Relaxed structures: P63/mmc Cr2AlC(0001) on P-6m2 WN(0001)

7 cells of Cr2AlC(0001) on 7 of WN(0001), with [4-510] along [5-4-10]; the film is strained by +0.7% and +0.7% in the plane and −0.7% along its normal. The learned potential PET-MAD placed the film on the substrate, for up to three pairs of terminations. DFT then relaxed up to 6 Å on each side of the interface, with the rest of the substrate held and the rest of the film rigid, and the same atoms of each slab alone.

The interface (14 Al, 14 C, 28 Cr, 28 N and 28 W atoms), relaxed in r2SCAN+rVV10:
112
Lattice="-1.4224 7.3912 0 -5.6898 -4.9275 0 0 0 35.84" pbc="T T F"
N -5.683 -3.28 6.598
N -4.261 -0.816 6.598
N -1.416 -0.817 6.598
N -5.683 1.647 6.598
N -2.838 1.647 6.598
N -4.261 4.111 6.598
N -1.416 4.111 6.598
W -5.684 -4.923 7.728
W -4.262 -2.46 7.728
W -5.684 0.004 7.728
W -2.84 0.004 7.728
W -4.262 2.468 7.728
W -1.417 2.468 7.728
W -2.84 4.932 7.728
N -5.687 -3.283 9.265
N -4.265 -0.819 9.265
N -1.42 -0.819 9.265
N -5.687 1.645 9.265
N -2.842 1.645 9.265
N -4.265 4.109 9.265
N -1.42 4.109 9.265
W -5.688 -4.925 10.636
W -4.266 -2.461 10.636
W -5.688 0.002 10.636
W -2.843 0.002 10.636
W -4.266 2.466 10.636
W -1.421 2.466 10.636
W -2.844 4.93 10.636
N -5.69 -3.29 12.062
N -4.27 -0.818 12.064
N -1.423 -0.824 12.069
N -5.689 1.641 12.069
N -2.844 1.641 12.079
N -4.262 4.107 12.064
N -1.421 4.104 12.07
W -4.267 -2.466 13.494
W -5.705 0.002 13.518
W -2.853 -0.006 13.512
W -7.108 2.449 13.517
W -4.263 2.475 13.511
W -1.412 2.456 13.513
W -2.834 4.937 13.519
N -5.661 -3.32 14.858
N -4.31 -0.832 14.858
N -1.444 -0.81 14.916
N -2.844 1.64 14.9
N -5.665 1.655 14.913
N -4.254 4.145 14.859
N -1.423 4.075 14.917
W -4.268 -2.466 16.359
W -5.732 0.031 16.413
W -2.93 0.013 16.384
W -1.392 2.376 16.392
W -4.206 2.532 16.388
W -2.792 4.949 16.417
W -1.424 7.326 16.419
Cr -5.301 -3.69 18.587
Cr -4.829 -0.967 18.584
Cr -2.158 0.106 18.643
Cr -4.534 1.807 18.64
Cr -1.873 3.011 18.643
Cr -4.122 4.654 18.586
Cr -1.432 5.746 18.654
C -4.275 -2.465 19.734
C -6.499 -0.701 19.693
C -3.843 0.32 19.68
C -1.217 1.445 19.684
C -6.117 2.118 19.694
C -3.506 3.158 19.683
C -3.058 5.97 19.695
Cr -5.901 -2.208 20.743
Cr -3.242 -1.187 20.742
Cr -2.856 1.641 20.711
Cr -5.11 3.39 20.742
Cr -0.603 -0.11 20.765
Cr -5.495 0.565 20.762
Cr -2.464 4.465 20.764
Al -5.292 -3.751 22.839
Al -4.883 -0.942 22.838
Al -2.25 0.12 22.835
Al -4.473 1.879 22.835
Al -1.839 2.924 22.835
Al -4.077 4.691 22.838
Al -1.431 5.747 22.833
Cr -5.902 -2.232 24.909
Cr -3.26 -1.176 24.909
Cr -0.619 -0.12 24.909
Cr -5.496 0.583 24.909
Cr -2.854 1.639 24.909
Cr -5.089 3.399 24.909
Cr -2.448 4.455 24.909
C -4.278 -2.467 25.983
C -1.636 -1.412 25.983
C -3.872 0.348 25.983
C -1.23 1.404 25.983
C -6.107 2.108 25.983
C -3.465 3.164 25.983
C -0.823 4.22 25.983
Cr -5.293 -3.758 27.032
Cr -4.887 -0.942 27.032
Cr -2.245 0.114 27.032
Cr -4.48 1.873 27.032
Cr -1.839 2.929 27.032
Cr -4.074 4.689 27.032
Cr -1.432 5.745 27.032
Al -5.902 -2.228 29.2
Al -3.26 -1.172 29.2
Al -0.619 -0.116 29.2
Al -5.496 0.588 29.2
Al -2.854 1.644 29.2
Al -5.089 3.403 29.2
Al -2.448 4.459 29.2

The strained slab of P63/mmc Cr2AlC(0001) alone (14 Al, 14 C and 28 Cr atoms), relaxed in r2SCAN+rVV10:
56
Lattice="-1.4224 7.3912 0 -5.6898 -4.9275 0 0 0 24" pbc="T T F"
Cr -5.29 -3.759 6.757
Cr -4.884 -0.943 6.757
Cr -2.242 0.113 6.757
Cr -4.477 1.873 6.757
Cr -1.835 2.929 6.757
Cr -4.071 4.689 6.757
Cr -1.429 5.744 6.757
C -4.275 -2.468 7.755
C -1.633 -1.412 7.755
C -3.868 0.348 7.755
C -1.227 1.404 7.754
C -6.104 2.108 7.755
C -3.462 3.164 7.754
C -0.82 4.219 7.755
Cr -5.901 -2.234 8.837
Cr -3.259 -1.178 8.837
Cr -0.618 -0.122 8.837
Cr -5.495 0.582 8.837
Cr -2.853 1.638 8.837
Cr -5.088 3.398 8.837
Cr -2.447 4.454 8.837
Al -5.29 -3.759 10.915
Al -4.884 -0.944 10.915
Al -2.242 0.112 10.915
Al -4.478 1.872 10.915
Al -1.836 2.928 10.915
Al -4.071 4.688 10.915
Al -1.43 5.744 10.915
Cr -5.9 -2.237 12.99
Cr -3.258 -1.181 12.99
Cr -0.616 -0.125 12.99
Cr -5.493 0.579 12.99
Cr -2.851 1.635 12.99
Cr -5.087 3.395 12.99
Cr -2.445 4.45 12.99
C -4.275 -2.472 14.063
C -3.869 0.344 14.063
C -1.227 1.399 14.063
C -6.104 2.103 14.063
C -3.463 3.159 14.063
C -0.821 4.215 14.063
C -3.056 5.975 14.063
Cr -5.291 -3.763 15.113
Cr -4.884 -0.947 15.113
Cr -2.243 0.109 15.113
Cr -4.478 1.869 15.113
Cr -1.836 2.925 15.113
Cr -4.071 4.684 15.113
Cr -1.43 5.74 15.113
Al -5.9 -2.233 17.28
Al -3.258 -1.177 17.28
Al -0.616 -0.121 17.28
Al -5.493 0.583 17.28
Al -2.852 1.639 17.28
Al -5.087 3.399 17.28
Al -2.445 4.455 17.28
